Relaxed crystal structures

HfTiCu (P4/nmm), relaxed in r2SCAN:
{"group": "P4/nmm", "origin": 2, "cell": {"a": 3.065, "c": 10.726}, "sites": [["Hf", "2c", 0.25, 0.25, 0.1012], ["Ti", "2c", 0.25, 0.25, 0.4176], ["Cu", "2c", 0.25, 0.25, 0.725]]}
